Relaxed structures: P-3m1 Ag2BaS2(10-11) on Fm-3m LiI(100)

2 cells of Ag2BaS2(10-11) on 4 of LiI(100), with [1-210] along [011]; the film is strained by +3.9% and −3.0% in the plane and −0.9% along its normal. The learned potential PET-MAD placed the film on the substrate, for up to three pairs of terminations. DFT then relaxed up to 6 Å on each side of the interface, with the rest of the substrate held and the rest of the film rigid, and the same atoms of each slab alone.

The interface (28 Ag, 14 Ba, 28 I, 28 Li and 28 S atoms), relaxed in r2SCAN+rVV10:
126
Lattice="4.2215 0 0 0 16.8861 0 0 0 56" pbc="T T F"
I 2.116 2.107 7.252
I 2.116 6.328 7.252
I 2.116 10.55 7.252
I 2.116 14.771 7.252
Li 0.005 0.001 7.518
Li 0.005 4.223 7.518
Li 0.005 8.444 7.518
Li 0.005 12.666 7.518
Li 2.124 2.118 10.181
Li 2.124 6.339 10.181
Li 2.124 10.561 10.181
Li 2.124 14.782 10.181
I 0.003 4.219 10.312
I 0.003 8.441 10.312
I 0.003 12.662 10.312
I 0.003 16.884 10.312
Li 0 0 13.23
I 2.111 2.111 13.23
Li 0 4.221 13.23
I 2.111 6.332 13.23
Li 0 8.443 13.23
I 2.111 10.554 13.23
Li 0 12.665 13.23
I 2.111 14.775 13.23
I 0 0 16.215
Li 2.111 2.111 16.215
I 0 4.221 16.215
Li 2.111 6.332 16.215
I 0 8.443 16.215
Li 2.111 10.554 16.215
I 0 12.665 16.215
Li 2.111 14.775 16.215
Li 0 0 19.201
I 2.111 2.111 19.201
Li 0 4.221 19.201
I 2.111 6.332 19.201
Li 0 8.443 19.201
I 2.111 10.554 19.201
Li 0 12.665 19.201
I 2.111 14.775 19.201
Li 2.13 6.271 22.123
I 0.043 16.872 22.135
Li 2.142 2.234 22.153
I 0.028 4.229 22.15
I 4.2 8.431 22.18
Li 2.081 10.48 22.202
I 4.22 12.681 22.194
Li 2.134 14.787 22.169
Li 0.044 0.141 24.895
Li 4.017 12.452 24.997
I 2.178 2.088 25.116
I 2.15 6.323 25.122
Li 4.211 8.454 25.181
I 1.989 10.507 25.167
I 2.242 14.828 25.262
Li 0.169 4.071 25.775
Ag 2.422 2.699 28.247
S 0.297 4.11 28.239
Ag 0.365 11.188 28.239
S 2.486 12.514 28.401
Ba 0.355 14.754 28.433
Ba 2.413 6.343 28.534
S 0.305 8.616 28.676
S 2.458 0.16 28.792
Ag 0.334 1.39 29.611
Ag 2.447 9.872 29.586
Ag 0.321 4.449 30.888
Ag 2.464 12.961 30.926
S 2.435 5.895 31.621
S 0.352 14.357 31.632
Ba 0.329 8.189 31.848
Ba 2.456 16.612 31.872
S 0.342 2.064 32.092
S 2.441 10.48 32.093
Ag 2.447 3.488 32.784
Ag 0.336 11.931 32.784
Ag 2.451 6.41 34.245
Ag 0.34 14.853 34.245
S 0.34 7.796 34.959
S 2.451 16.239 34.959
Ba 0.339 1.63 35.17
Ba 2.45 10.073 35.17
S 2.447 3.903 35.38
S 0.336 12.346 35.38
Ag 0.336 5.303 36.093
Ag 2.447 13.746 36.093
Ag 0.34 8.225 37.554
Ag 2.451 16.668 37.554
S 0.34 1.168 38.268
S 2.451 9.611 38.268
Ba 2.45 3.445 38.479
Ba 0.339 11.889 38.479
S 0.336 5.718 38.689
S 2.447 14.161 38.689
Ag 2.447 7.119 39.402
Ag 0.336 15.562 39.402
Ag 0.34 1.597 40.862
Ag 2.451 10.04 40.862
S 2.451 2.983 41.576
S 0.34 11.427 41.576
Ba 0.339 5.261 41.787
Ba 2.45 13.704 41.787
S 2.447 7.534 41.997
S 0.336 15.977 41.997
Ag 2.447 0.491 42.71
Ag 0.336 8.934 42.71
Ag 2.451 3.412 44.171
Ag 0.34 11.855 44.171
S 0.34 4.84 44.834
S 2.45 13.283 44.834
Ba 2.448 7.166 45.098
Ba 0.337 15.609 45.098
S 2.448 0.992 45.368
S 0.337 9.435 45.368
Ag 0.336 2.431 46.157
Ag 2.447 10.874 46.157
Ag 0.342 5.481 47.299
Ag 2.453 13.924 47.299
S 2.451 6.709 48.21
S 0.34 15.152 48.21
Ba 2.451 0.558 48.483
Ba 0.34 9.001 48.483
Ag 2.452 4.112 48.577
Ag 0.341 12.555 48.577
S 0.341 2.759 48.747
S 2.452 11.202 48.747

The strained slab of P-3m1 Ag2BaS2(10-11) alone (28 Ag, 14 Ba and 28 S atoms), relaxed in r2SCAN+rVV10:
70
Lattice="4.2215 0 0 0 16.8861 0 0 0 33.6" pbc="T T F"
S 0.354 4.117 6.56
S 2.464 12.561 6.563
Ag 2.465 2.771 6.726
Ag 0.353 11.215 6.729
Ba 2.465 6.319 6.809
Ba 0.353 14.763 6.81
S 2.465 0.176 7.069
S 0.354 8.619 7.068
Ag 0.354 1.378 7.954
Ag 2.464 9.818 7.954
Ag 0.354 4.416 9.139
Ag 2.465 12.862 9.142
S 2.465 5.871 9.919
S 0.354 14.316 9.92
Ba 0.355 8.144 10.191
Ba 2.466 16.588 10.191
S 0.355 2.032 10.429
S 2.466 10.475 10.428
Ag 2.465 3.467 11.107
Ag 0.354 11.91 11.107
Ag 2.469 6.388 12.568
Ag 0.358 14.831 12.568
S 0.358 7.774 13.282
S 2.469 16.218 13.282
Ba 0.357 1.609 13.493
Ba 2.468 10.052 13.493
S 2.465 3.882 13.703
S 0.354 12.325 13.703
Ag 0.354 5.282 14.416
Ag 2.465 13.725 14.416
Ag 0.358 8.203 15.877
Ag 2.469 16.646 15.877
S 0.358 1.147 16.591
S 2.469 9.59 16.591
Ba 2.468 3.424 16.802
Ba 0.357 11.867 16.802
S 0.354 5.697 17.012
S 2.465 14.14 17.012
Ag 2.465 7.097 17.725
Ag 0.354 15.54 17.725
Ag 0.358 1.576 19.185
Ag 2.469 10.019 19.185
S 2.469 2.962 19.899
S 0.358 11.405 19.899
Ba 0.357 5.239 20.11
Ba 2.468 13.682 20.11
S 2.465 7.512 20.32
S 0.354 15.955 20.32
Ag 2.465 0.469 21.034
Ag 0.354 8.912 21.034
Ag 2.469 3.391 22.494
Ag 0.358 11.834 22.494
S 0.358 4.818 23.157
S 2.469 13.261 23.157
Ba 2.466 7.144 23.421
Ba 0.355 15.587 23.421
S 2.466 0.97 23.691
S 0.355 9.413 23.691
Ag 0.354 2.409 24.48
Ag 2.465 10.852 24.48
Ag 0.36 5.46 25.622
Ag 2.471 13.903 25.622
S 2.469 6.687 26.533
S 0.358 15.13 26.533
Ba 2.469 0.536 26.805
Ba 0.358 8.979 26.805
Ag 2.47 4.09 26.9
Ag 0.359 12.533 26.9
S 0.359 2.738 27.07
S 2.47 11.181 27.07
